Relaxed surfaces of Pd2Se3 (Pmmn)

Miller indices refer to the conventional cell with roughly a = 6.0 Å, b = 6.1 Å, c = 7.0 Å. A slab's termination, or an adsorbate's site, needn't be the most stable one. Unless it was free, the lattice is the bulk crystal's, which may come from another functional.

A (001) slab (8 Pd and 12 Se atoms), relaxed in RPBE:
20
Lattice="5.8941 0 0 0 5.9949 0 0 0 24.8771" pbc="T T F"
Se 1.474 0.303 6.05
Se 1.474 2.694 6.05
Se 4.421 4.496 6.585
Pd 0 0 8.01
Pd 2.947 0 8.01
Pd 0 2.998 8.01
Pd 2.947 2.998 8.01
Se 1.474 1.499 9.434
Se 4.421 3.301 9.971
Se 4.421 5.691 9.971
Se 1.474 0.303 14.906
Se 1.474 2.694 14.906
Se 4.421 4.496 15.443
Pd 0 0 16.867
Pd 2.947 0 16.867
Pd 0 2.997 16.867
Pd 2.947 2.997 16.867
Se 1.474 1.499 18.292
Se 4.421 3.301 18.827
Se 4.421 5.692 18.827

A (001) slab with H added as an adsorbate (1 H, 8 Pd and 12 Se atoms), relaxed in RPBE with the first 12 atoms held:
21
Lattice="5.8941 0 0 0 5.9949 0 0 0 24.8771" pbc="T T F"
Se 1.474 0.303 4.8
Se 1.474 2.694 4.8
Se 4.421 4.496 5.335
Pd 0 0 6.76
Pd 2.947 0 6.76
Pd 0 2.998 6.76
Pd 2.947 2.998 6.76
Se 1.474 1.499 8.184
Se 4.421 3.301 8.721
Se 4.421 5.691 8.721
Se 1.474 0.303 13.656
Se 1.474 2.694 13.656
Se 4.421 4.496 14.23
Pd 0.006 0.013 15.631
Pd 2.942 0.013 15.63
Pd 0.006 2.985 15.631
Pd 2.942 2.985 15.629
Se 1.474 1.499 17.05
Se 4.421 3.174 17.615
Se 4.421 5.822 17.615
H 4.421 1.502 17.92

A (001) slab with H added as an adsorbate (1 H, 8 Pd and 12 Se atoms, net moment 0.2 μB), relaxed in RPBE with the first 12 atoms held:
21
Lattice="5.8941 0 0 0 5.9949 0 0 0 24.8771" pbc="T T F"
Se 1.474 0.303 4.8
Se 1.474 2.694 4.8
Se 4.421 4.496 5.335
Pd 0 0 6.76
Pd 2.947 0 6.76
Pd 0 2.998 6.76
Pd 2.947 2.998 6.76
Se 1.474 1.499 8.184
Se 4.421 3.301 8.721
Se 4.421 5.691 8.721
Se 1.474 0.303 13.656
Se 1.474 2.694 13.656
Se 4.519 4.496 14.217
H 3.944 1.502 15.323
Pd 3.045 0.019 15.649
Pd 0.084 3.003 15.68
Pd 3.044 2.983 15.651
Pd 0.083 5.985 15.682
Se 1.547 1.498 17.096
Se 4.535 3.329 17.7
Se 4.53 5.666 17.702

A (001) slab with H added as an adsorbate (1 H, 8 Pd and 12 Se atoms), relaxed in RPBE with the first 12 atoms held:
21
Lattice="5.8941 0 0 0 5.9949 0 0 0 24.8771" pbc="T T F"
Se 1.474 0.303 4.8
Se 1.474 2.694 4.8
Se 4.421 4.496 5.335
Pd 0 0 6.76
Pd 2.947 0 6.76
Pd 0 2.998 6.76
Pd 2.947 2.998 6.76
Se 1.474 1.499 8.184
Se 4.421 3.301 8.721
Se 4.421 5.691 8.721
Se 1.474 0.303 13.656
Se 1.474 2.694 13.656
Se 4.418 4.494 14.166
Pd 2.982 3.023 15.608
Pd 5.853 3.021 15.607
Pd 2.985 5.968 15.608
Pd 5.856 5.965 15.607
Se 1.473 1.497 16.922
Se 4.416 3.297 17.646
Se 4.422 5.689 17.647
H 1.481 1.499 18.442

A (001) slab with H added as an adsorbate (1 H, 8 Pd and 12 Se atoms), relaxed in RPBE with the first 12 atoms held:
21
Lattice="5.8941 0 0 0 5.9949 0 0 0 24.8771" pbc="T T F"
Se 1.474 0.303 4.8
Se 1.474 2.694 4.8
Se 4.421 4.496 5.335
Pd 0 0 6.76
Pd 2.947 0 6.76
Pd 0 2.998 6.76
Pd 2.947 2.998 6.76
Se 1.474 1.499 8.184
Se 4.421 3.301 8.721
Se 4.421 5.691 8.721
Se 1.474 0.303 13.656
Se 1.474 2.694 13.656
Se 4.315 4.483 14.251
Pd 5.71 0.097 15.587
Pd 2.901 2.889 15.638
Pd 5.853 3.041 15.613
Pd 2.749 5.867 15.755
Se 1.329 1.472 17.097
H 5.149 5.902 17.208
Se 4.37 3.077 17.621
Se 3.752 5.38 18.013
